Relaxed crystal structures

Th4AgAs3 (Pm-3m), relaxed in r2SCAN+rVV10:
{"group": "Pm-3m", "cell": {"a": 6.029}, "sites": [["Ag", "1a", 0, 0, 0], ["As", "3c", 0, 0.5, 0.5], ["Th", "1b", 0.5, 0.5, 0.5], ["Th", "3d", 0.5, 0, 0]]}

Th4AuAs3 (Pm-3m), relaxed in r2SCAN+rVV10:
{"group": "Pm-3m", "cell": {"a": 6.022}, "sites": [["Au", "1a", 0, 0, 0], ["As", "3c", 0, 0.5, 0.5], ["Th", "1b", 0.5, 0.5, 0.5], ["Th", "3d", 0.5, 0, 0]]}

Th2PaAuAs2 (P-3m1), relaxed in r2SCAN+rVV10:
{"group": "P-3m1", "cell": {"a": 4.125, "c": 10.741}, "sites": [["Au", "1a", 0, 0, 0], ["Th", "2d", "1/3", "2/3", 0.1772], ["As", "2d", "2/3", "1/3", 0.3451], ["Pa", "1b", 0, 0, 0.5]]}

Th2PaAuAs2 (P-3m1), no spin, relaxed in r2SCAN+rVV10:
{"group": "P-3m1", "cell": {"a": 4.127, "c": 10.703}, "sites": [["Au", "1a", 0, 0, 0], ["Th", "2d", "1/3", "2/3", 0.1779], ["As", "2d", "2/3", "1/3", 0.3459], ["Pa", "1b", 0, 0, 0.5]]}

Th2GaAs (I41/amd), relaxed in r2SCAN+rVV10:
{"group": "I4_1/amd", "origin": 1, "cell": {"a": 6.031, "c": 12.146}, "sites": [["Ga", "4a", 0, 0, 0], ["As", "4b", 0, 0, 0.5], ["Th", "8e", 0, 0, 0.252]]}

Th4AuBi2As (P4/mmm), relaxed in r2SCAN+rVV10:
{"group": "P4/mmm", "cell": {"a": 5.423, "c": 7.487}, "sites": [["Au", "1a", 0, 0, 0], ["As", "1c", 0.5, 0.5, 0], ["Bi", "1b", 0, 0, 0.5], ["Bi", "1d", 0.5, 0.5, 0.5], ["Th", "4i", 0, 0.5, 0.2362]]}

Th4AuBi2As (P4/mmm), relaxed in r2SCAN+rVV10:
{"group": "P4/mmm", "cell": {"a": 6.265, "c": 6.272}, "sites": [["Au", "1a", 0, 0, 0], ["As", "1c", 0.5, 0.5, 0], ["Bi", "2e", 0, 0.5, 0.5], ["Th", "2f", 0, 0.5, 0], ["Th", "1b", 0, 0, 0.5], ["Th", "1d", 0.5, 0.5, 0.5]]}

Th3AuAsSe (Imm2), relaxed in r2SCAN+rVV10:
{"group": "Imm2", "cell": {"a": 4.199, "b": 6.017, "c": 12.923}, "sites": [["Au", "2a", 0, 0, 0], ["As", "2a", 0, 0, 0.3306], ["Se", "2a", 0, 0, 0.6647], ["Th", "2b", 0, 0.5, -0.0057], ["Th", "2b", 0, 0.5, 0.3334], ["Th", "2b", 0, 0.5, 0.6671]]}

Th5AuSiAs3 (Imm2), relaxed in r2SCAN+rVV10:
{"group": "Imm2", "cell": {"a": 4.219, "b": 6.042, "c": 21.404}, "sites": [["Au", "2a", 0, 0, 0], ["Si", "2a", 0, 0, 0.2004], ["As", "2a", 0, 0, 0.4], ["As", "2a", 0, 0, 0.6006], ["As", "2a", 0, 0, 0.8009], ["Th", "2b", 0, 0.5, 0.0008], ["Th", "2b", 0, 0.5, 0.2003], ["Th", "2b", 0, 0.5, 0.3999], ["Th", "2b", 0, 0.5, 0.603], ["Th", "2b", 0, 0.5, 0.7992]]}

Th4AuAs3 (Cmcm), relaxed in r2SCAN+rVV10:
{"group": "Cmcm", "cell": {"a": 4.182, "b": 47.949, "c": 4.281}, "sites": [["Th", "4c", 0, 0.0343, 0.25], ["As", "4c", 0, 0.0952, 0.25], ["Th", "4c", 0, 0.1564, 0.25], ["As", "4c", 0, 0.2188, 0.25], ["Th", "4c", 0, 0.2812, 0.25], ["As", "4c", 0, 0.3444, 0.25], ["Th", "4c", 0, 0.4077, 0.25], ["Au", "4c", 0, 0.4789, 0.25]]}

Th4AuAs3 (R-3m), relaxed in r2SCAN+rVV10:
{"group": "R-3m", "cell": {"a": 4.216, "c": 42.491}, "sites": [["Au", "3a", 0, 0, 0], ["Th", "6c", 0, 0, 0.1252], ["As", "6c", 0, 0, 0.2489], ["Th", "6c", 0, 0, 0.3767], ["As", "3b", 0, 0, 0.5]]}

Th4AuAs3 (I4/mmm), relaxed in r2SCAN+rVV10:
{"group": "I4/mmm", "cell": {"a": 6.022, "c": 12.025}, "sites": [["Au", "2a", 0, 0, 0], ["As", "2b", 0, 0, 0.5], ["As", "4d", 0, 0.5, 0.25], ["Th", "4c", 0, 0.5, 0], ["Th", "4e", 0, 0, 0.2524]]}
